Relaxed structures: amorphous Co40Fe35Zr17B8

A learned potential made each cell by melting and quenching, and DFT then relaxed it at 0 K.

A cell of the glass, with its volume free (8 B, 40 Co, 35 Fe and 17 Zr atoms), relaxed in r2SCAN:
100
Lattice="10.851 0 0 0 10.851 0 0 0 10.851" pbc="T T T"
Fe 5.228 9.409 0.066
Fe 10.021 2.66 0.284
Co 2.564 4.236 0.275
Zr 7.624 7.291 0.38
Co 7.5 10.26 0.412
Fe 5.271 0.95 0.52
Co 9.486 5.385 0.525
Co 2.684 10.693 0.474
B 0.538 4.227 0.64
Co 4.958 7.027 0.577
Co 2.678 8.167 0.556
B 3.228 6.034 0.811
B 9.178 0.734 0.923
Fe 1.396 2.18 0.894
Co 1.185 6.112 1.046
Fe 0.401 10.822 1.145
Co 3.723 2.349 1.685
Fe 7.489 1.33 1.952
Co 6.604 5.605 1.988
Fe 5.932 3.108 2.093
Fe 8.216 3.679 2.085
B 6.269 10.504 2.083
Co 10.021 7.131 2.163
Co 6.348 8.504 2.157
Co 1.083 8.728 2.237
Co 4.398 4.991 2.283
Co 10.412 4.512 2.479
B 8.57 5.789 2.452
Zr 8.884 9.678 2.469
Fe 3.044 6.971 2.607
Zr 3.945 9.567 2.553
Co 2.123 0.756 2.804
Zr 2.074 3.862 2.937
Zr 10.219 1.773 3.077
Co 5.052 1.005 3.198
Co 0.982 6.331 3.429
Co 7.87 7.435 3.532
Fe 5.199 7.015 3.616
B 3.377 1.867 3.988
Fe 4.698 3.588 4.163
Fe 10.461 8.296 4.172
Co 9.672 5.922 4.277
Co 0.506 10.483 4.26
Fe 2.113 8.348 4.436
Zr 7.274 1.981 4.454
Co 9.217 3.658 4.538
Zr 7.058 5.099 4.544
Zr 6.391 9.797 4.623
Fe 2.917 5.763 4.759
Co 1.559 1.758 4.988
Co 0.636 4.157 5.033
Fe 3.069 10.655 5.093
Fe 4.274 8.351 5.517
Co 9.218 10.379 5.546
Fe 4.709 1.499 5.642
Co 3.077 3.398 5.739
Fe 0.6 6.497 5.72
Co 6.339 7.395 5.882
Fe 9.819 1.993 5.988
Zr 8.824 7.638 6.166
Fe 0.692 8.778 6.279
Co 5.818 3.386 6.464
Co 2.631 7.264 6.709
Co 6.798 0.925 6.806
Zr 4.668 5.596 6.806
Zr 0.691 0.256 7.021
Fe 4.849 10.418 7.003
Fe 1.147 2.831 7.108
Zr 9.902 4.685 7.093
Co 7.397 9.502 7.114
Co 1.858 5.078 7.214
Fe 7.908 2.931 7.34
Fe 7.282 5.479 7.333
Co 3.051 1.321 7.48
Co 2.851 9.307 7.567
Co 8.787 0.439 7.862
Co 0.32 7.139 8.042
Fe 10.002 9.238 8.123
Fe 3.507 3.635 8.199
Zr 5.443 8.198 8.392
Fe 5.286 1.95 8.457
B 6.339 3.911 8.47
Fe 9.972 2.337 8.663
Fe 8.837 6.791 8.839
Co 6.358 10.765 9.03
Co 6.203 5.964 9.275
Zr 2.702 6.563 9.338
Fe 8.039 9.162 9.336
Co 3.97 10.811 9.251
Fe 1.304 3.418 9.406
Co 1.462 9.528 9.38
Fe 8.259 4.517 9.55
Fe 0.062 5.365 9.62
Fe 1.136 0.998 9.663
B 3.38 9.01 9.771
Co 9.839 0.004 10.005
Fe 3.352 2.026 10.128
Zr 7.583 1.961 10.151
Zr 5.108 4.215 10.631
Zr 10.662 8.121 10.662

A cell of the glass, with its volume free (8 B, 40 Co, 35 Fe and 17 Zr atoms), relaxed in r2SCAN:
100
Lattice="10.8472 0 0 0 10.8472 0 0 0 10.8472" pbc="T T T"
Co 5.549 2.096 0.043
Co 3.698 3.847 0.1
B 3.092 9.104 0.174
Fe 2.155 5.523 0.51
Co 8.039 2.879 0.572
Fe 6.052 4.234 0.558
B 0.281 4.657 0.641
Co 6.848 6.684 0.579
Zr 8.801 8.61 0.604
Co 0.111 6.74 0.692
Fe 3.06 1.512 0.823
Zr 5.582 8.912 0.895
Co 3.467 7.426 1.228
Fe 1.052 8.929 1.156
Co 9.119 0.814 1.318
Co 10.421 2.818 1.277
B 7.187 1.293 1.414
Zr 8.789 5.225 1.496
Co 0.892 0.789 1.651
Co 1.878 3.302 1.82
Fe 5.246 0.771 1.879
Co 3.108 10.059 1.906
B 10.237 10.12 2.045
Co 4.26 3.185 2.261
Co 6.481 2.744 2.628
Co 3.219 5.497 2.613
Co 7.391 7.493 2.704
Zr 5.816 5.469 2.81
Fe 8.916 2.479 3.131
Fe 2.054 7.634 3.141
Zr 7.616 10.281 3.1
Zr 0.536 5.061 3.204
Zr 10.081 7.967 3.279
Co 1.024 9.958 3.494
Zr 2.891 1.34 3.647
Co 4.872 10.354 3.63
Co 0.397 2.396 3.698
Co 10 0.387 3.77
Zr 4.734 8.023 3.798
B 2.904 9.688 3.981
Fe 8.632 5.845 4.133
Co 2.653 3.909 4.312
Co 7.526 3.854 4.365
Co 5.572 1.502 4.593
Co 4.893 3.816 4.613
Fe 7.396 8.001 4.935
Co 7.794 1.092 5.042
Fe 3.207 6.162 5.025
Co 0.397 6.677 5.32
Fe 6.297 5.871 5.357
Fe 2.054 8.427 5.472
Co 10.107 4.43 5.581
Co 6.384 10.007 5.638
Co 3.862 10.39 5.736
Fe 1.467 0.164 5.772
Fe 1.297 2.768 5.79
Zr 9.717 9.502 5.923
B 8.131 4.875 6.014
Zr 9.804 1.885 6.156
Fe 9.003 6.697 6.31
B 5.503 0.669 6.616
Zr 6.685 3.049 6.637
Fe 1.711 5.069 6.551
Zr 3.693 2.416 6.684
Fe 4.425 5.108 6.934
Zr 4.829 7.986 6.878
B 10.556 5.59 7.216
Co 7.509 8.378 7.222
Fe 7.731 0.372 7.422
Co 0.469 7.536 7.474
Fe 6.801 5.806 7.674
Co 8.908 4.36 7.8
Co 2.729 6.82 7.837
Fe 1.984 9.291 7.772
Fe 1.465 1.365 8.032
Fe 0.326 3.624 7.957
Fe 3.763 10.828 7.97
Fe 10.647 10.478 8.108
Fe 6.023 9.922 8.534
Fe 5.66 1.407 8.577
Fe 2.771 4.27 8.705
Fe 5.212 3.775 8.898
Zr 9.2 6.787 9.022
Co 8.62 9.639 8.958
Co 7.404 2.874 9.199
Fe 0.824 5.663 9.223
Fe 6.738 7.806 9.322
Co 4.033 8.742 9.288
Zr 9.656 1.712 9.389
Co 3.416 1.992 9.389
Co 0.104 8.626 9.563
Co 7.373 5.132 9.795
Zr 4.597 6.213 9.836
Co 2.047 7.638 9.986
Fe 1.995 10.636 10.043
Co 9.743 4.255 10.054
Fe 1.299 3.07 10.304
Fe 7.275 0.241 10.401
Fe 4.487 10.843 10.382
Fe 10.53 10.525 10.736

A cell of the glass, with its volume free (8 B, 40 Co, 35 Fe and 17 Zr atoms), relaxed in r2SCAN:
100
Lattice="10.8557 0 0 0 10.8557 0 0 0 10.8557" pbc="T T T"
Fe 1.58 2.254 0.124
Co 4.128 7.556 0.209
Fe 8.227 10.202 0.232
Fe 5.981 5.428 0.267
Fe 7.492 1.863 0.514
Fe 8.217 7.179 0.719
Co 9.758 5.306 0.772
Fe 3.854 3.618 0.886
Fe 3.117 0.211 1.022
B 6.097 3.423 0.985
Zr 0.022 0.304 1.086
Co 5.064 1.574 1.423
Fe 9.5 2.777 1.448
Zr 1.947 8.676 1.477
B 6.674 0.28 1.646
Co 3.68 5.876 1.628
Fe 7.746 4.602 1.74
Fe 5.007 9.703 1.733
Fe 5.893 7.132 1.998
Zr 0.988 4.068 2.093
Co 10.644 6.843 2.088
Co 2.574 2.008 2.282
Co 7.349 9.204 2.261
Fe 9.716 8.934 2.372
Fe 8.575 0.547 2.497
Fe 6.965 2.454 2.726
Fe 5.561 4.584 2.779
Co 1.828 6.438 2.977
Co 1.477 0.018 3.184
Fe 3.739 7.838 3.21
Co 3.188 4.416 3.364
Co 0.081 2.041 3.515
Co 4.582 2.372 3.542
Fe 9.575 4.198 3.526
Zr 8.062 6.687 3.601
Co 6.33 0.249 3.652
B 7.518 4.214 3.977
Co 5.886 8.643 3.968
Fe 10.219 10.647 4.086
Zr 3.816 10.685 4.074
Co 5.068 6.295 4.315
Co 10.62 6.392 4.413
B 6.155 3.254 4.48
Co 2.334 2.46 4.57
Co 8.037 9.784 4.694
Zr 8.399 1.965 4.896
Fe 0.965 4.506 4.944
Zr 1.244 8.675 4.984
Fe 2.695 6.216 5.111
Co 4.247 3.936 5.318
Co 9.452 8.069 5.524
Fe 1.411 0.495 5.615
Co 6.479 4.821 5.641
Fe 4.223 8.205 5.627
Fe 5.355 1.614 5.715
Fe 0.098 2.518 5.898
Co 5.794 10.003 5.999
Zr 9 4.828 6.266
Fe 10.029 10.835 6.434
Zr 6.815 7.473 6.466
Co 4.573 5.902 6.666
Fe 7.559 0.399 6.828
Co 3.009 1.945 6.797
B 8.479 9.388 6.839
Fe 2.444 4.438 6.928
B 10.204 8.922 7.175
Co 6.98 2.843 7.264
Zr 0.463 6.664 7.314
Co 2.841 7.362 7.284
Zr 3.428 10.166 7.356
Fe 9.215 2.134 7.631
Fe 4.719 3.399 7.579
Co 0.21 4.066 7.867
Co 1.039 9.437 7.881
Co 5.494 0.929 7.994
Co 6.383 5.08 8.046
B 8.186 6.039 8.149
Co 8.856 7.874 8.133
Zr 0.813 1.321 8.313
Co 4.906 8.026 8.42
Fe 6.742 9.605 8.552
Fe 9.279 10.384 8.75
Co 7.537 1.237 9.114
Co 2.207 3.659 9.129
Zr 4.084 5.545 9.249
Co 9.841 5.884 9.276
Co 6.999 6.924 9.436
Co 2.391 8.055 9.414
Zr 3.666 1.594 9.595
Zr 8.196 4.037 9.681
Fe 5.786 3.061 9.802
B 8.131 8.625 9.801
Fe 1.804 10.305 9.947
Co 9.63 1.589 10.131
Co 4.075 9.663 10.059
Co 10.751 3.595 10.165
Zr 10.512 8.316 10.243
Fe 5.869 0.236 10.468
Zr 1.451 5.862 10.589
Fe 6.232 8.582 10.839

A cell of the glass, with its volume free (8 B, 40 Co, 35 Fe and 17 Zr atoms), relaxed in r2SCAN:
100
Lattice="10.8514 0 0 0 10.8514 0 0 0 10.8514" pbc="T T T"
Fe 8.365 2.69 0.116
Co 6.458 4.498 0.393
Zr 9.173 7.834 0.354
Co 4.567 0.218 0.485
Fe 8.64 5.153 0.483
Zr 0.76 10.351 0.481
Fe 4.544 5.782 0.643
Co 6.788 9.141 0.818
B 9.995 1.481 0.872
Fe 0.138 5.714 0.931
Co 8.809 10.528 0.956
Fe 4.741 8.39 1.171
Co 6.053 2.276 1.29
Co 1.178 1.964 1.554
Zr 2.449 4.21 1.597
Zr 2.252 7.446 1.838
Co 6.812 6.542 2.032
Co 3.153 10.079 2.034
Fe 8.173 1.589 2.209
Fe 3.758 1.686 2.268
Co 7.624 3.993 2.393
Co 10.662 7.681 2.371
B 9.96 9.51 2.4
Zr 10.152 3.412 2.45
B 1.765 0.672 2.833
Fe 10.413 0.659 2.796
Fe 9.055 5.94 2.841
Co 4.497 6.592 2.796
Fe 8.149 8.518 2.865
Zr 6.044 10.836 2.862
B 8.601 10.56 3.115
Co 0.814 5.395 3.259
Fe 1.127 9.544 3.313
Zr 5.189 4.196 3.381
Co 5.758 8.394 3.44
Fe 6.791 2.323 3.971
Fe 2.934 5.782 4.22
Co 3.193 8.325 4.279
Fe 3.015 0.036 4.35
Zr 2.259 2.902 4.415
Co 7.687 6.765 4.607
Fe 9.932 9.943 4.646
Co 0.708 0.862 4.788
Co 8.067 4.239 4.795
Zr 10.754 7.258 4.769
Co 10.534 4.107 4.89
Fe 7.539 9.36 5.038
Co 4.493 1.673 5.087
Co 4.919 9.825 5.156
Zr 8.955 1.787 5.31
Zr 5.162 6.916 5.624
Co 6.589 0.639 5.738
B 2.468 7.188 5.782
Fe 1.376 9.339 5.763
Co 4.133 4.413 5.888
Fe 1.545 5.141 6.005
Fe 6.051 3.02 6.202
Co 2.339 0.569 6.596
Fe 0.62 2.727 6.675
Co 7.001 5.401 6.672
Co 9.914 8.943 6.741
Co 7.922 7.706 6.805
Co 10.645 0.321 6.866
Zr 9.596 5.292 6.931
B 7.841 3.581 7.01
Fe 6.246 9.384 7.118
Co 4.786 0.508 7.204
Co 0.961 7.231 7.157
Co 8.373 10.726 7.39
Zr 3.505 8.797 7.454
Fe 3.165 6.033 7.617
Zr 3.129 2.823 7.788
Fe 9.55 2.528 7.988
Fe 7.207 1.964 8.193
Co 1.116 4.698 8.204
Co 5.822 7.361 8.176
Co 1.213 9.579 8.251
B 6.497 0.068 8.497
Co 9.828 7.549 8.491
Fe 0.926 1.028 8.707
Zr 5.46 4.736 8.665
Co 7.862 6.407 8.91
Co 3.106 0.154 8.992
Co 8.089 4.135 9.06
Fe 7.708 9.133 9.161
Co 10.038 9.656 9.238
Fe 5.074 1.527 9.289
Fe 10.185 5.537 9.541
Fe 5.327 9.505 9.594
Fe 9.333 0.868 9.669
Co 4.049 7.167 9.711
Zr 1.384 7.274 9.672
Fe 2.781 4.899 9.862
B 6.512 2.832 10.037
Zr 0.267 3.139 10.193
Fe 3.076 9.249 10.472
Fe 6.904 0.576 10.578
Fe 6.424 7.066 10.564
Fe 2.71 1.736 10.657
Co 4.42 3.313 10.805
